Relaxed crystal structures

BaNd2ZnS5 (I4/mcm), relaxed in r2SCANh:
{"group": "I4/mcm", "cell": {"a": 7.89, "c": 13.626}, "sites": [["Ba", "4a", 0, 0, 0.25], ["Nd", "8h", 0.1621, 0.6621, 0], ["Zn", "4b", 0, 0.5, 0.25], ["S", "4c", 0, 0, 0], ["S", "16l", 0.1488, 0.6488, 0.3656]]}

BaZnSiO4 (P63), relaxed in r2SCANh:
{"group": "P6_3", "cell": {"a": 9.084, "c": 8.716}, "sites": [["Ba", "2a", 0, 0, 0.25], ["Ba", "2b", "1/3", "2/3", 0.222], ["Ba", "2b", "2/3", "1/3", 0.2209], ["Zn", "6c", 0.6805, 0.6697, 0.5337], ["Si", "6c", 0.6602, 0.988, 0.4321], ["O", "6c", 0.7655, 0.9114, 0.5201], ["O", "6c", 0.4655, 0.9044, 0.4937], ["O", "6c", 0.7617, 0.1942, 0.4499], ["O", "6c", 0.6511, 0.9349, 0.2527]]}

BaZn(CO3)2 (R-3c), relaxed in r2SCANh:
{"group": "R-3c", "cell": {"a": 4.996, "c": 34.241}, "sites": [["Ba", "6a", 0, 0, 0.25], ["Zn", "6b", 0, 0, 0], ["C", "12c", 0, 0, 0.1314], ["O", "36f", 0.2036, 0.9156, 0.1301]]}

BaZn(CO3)2 (I-42d), relaxed in r2SCANh:
{"group": "I-42d", "cell": {"a": 8.633, "c": 7.324}, "sites": [["Ba", "4b", 0, 0, 0.5], ["Zn", "4a", 0, 0, 0], ["C", "8d", 0.1903, 0.25, 0.125], ["O", "8d", 0.3352, 0.25, 0.125], ["O", "16e", 0.114, 0.1268, 0.1724]]}

BaZn(CO3)2 (P212121), relaxed in r2SCANh:
{"group": "P2_12_12_1", "cell": {"a": 7.391, "b": 8.301, "c": 8.453}, "sites": [["Ba", "4a", 0.0976, 0.0172, 0.2323], ["Zn", "4a", 0.0543, 0.5627, 0.8187], ["C", "4a", 0.0174, 0.2495, 0.9308], ["C", "4a", 0.2224, 0.2813, 0.5344], ["O", "4a", 0.0399, 0.0984, 0.8965], ["O", "4a", 0.0442, 0.8417, 0.6799], ["O", "4a", 0.055, 0.3011, 0.0665], ["O", "4a", 0.1379, 0.1443, 0.5326], ["O", "4a", 0.1937, 0.6743, 0.1552], ["O", "4a", 0.2189, 0.3632, 0.4029]]}

BaZn(SeO3)2 (P212121), relaxed in r2SCANh:
{"group": "P2_12_12_1", "cell": {"a": 7.594, "b": 8.997, "c": 9.513}, "sites": [["Ba", "4a", 0.098, -0.0189, 0.2563], ["Zn", "4a", 0.0253, 0.5461, 0.8619], ["Se", "4a", 0.9066, 0.1984, 0.9249], ["Se", "4a", 0.1705, 0.3203, 0.5465], ["O", "4a", 0.067, 0.1209, 0.8213], ["O", "4a", 0.8889, 0.367, 0.8456], ["O", "4a", 0.0121, 0.2374, 0.0737], ["O", "4a", 0.1719, 0.1326, 0.5184], ["O", "4a", 0.3511, 0.3384, 0.6424], ["O", "4a", 0.2344, 0.3917, 0.3855]]}

BaZn(CO3)2 (P21/m), relaxed in r2SCANh:
{"group": "P2_1/m", "cell": {"a": 6.959, "b": 4.966, "c": 7.414, "beta": 110.77}, "sites": [["Ba", "2e", 0.1935, 0.25, 0.3281], ["Zn", "2e", 0.3466, 0.25, 0.8775], ["C", "2e", 0.7342, 0.25, 0.9069], ["C", "2e", 0.7469, 0.25, 0.3713], ["O", "2e", 0.6402, 0.25, 0.478], ["O", "2e", 0.9107, 0.25, 0.901], ["O", "4f", 0.1892, 0.527, 0.6783], ["O", "4f", 0.3688, 0.5298, 0.0975]]}
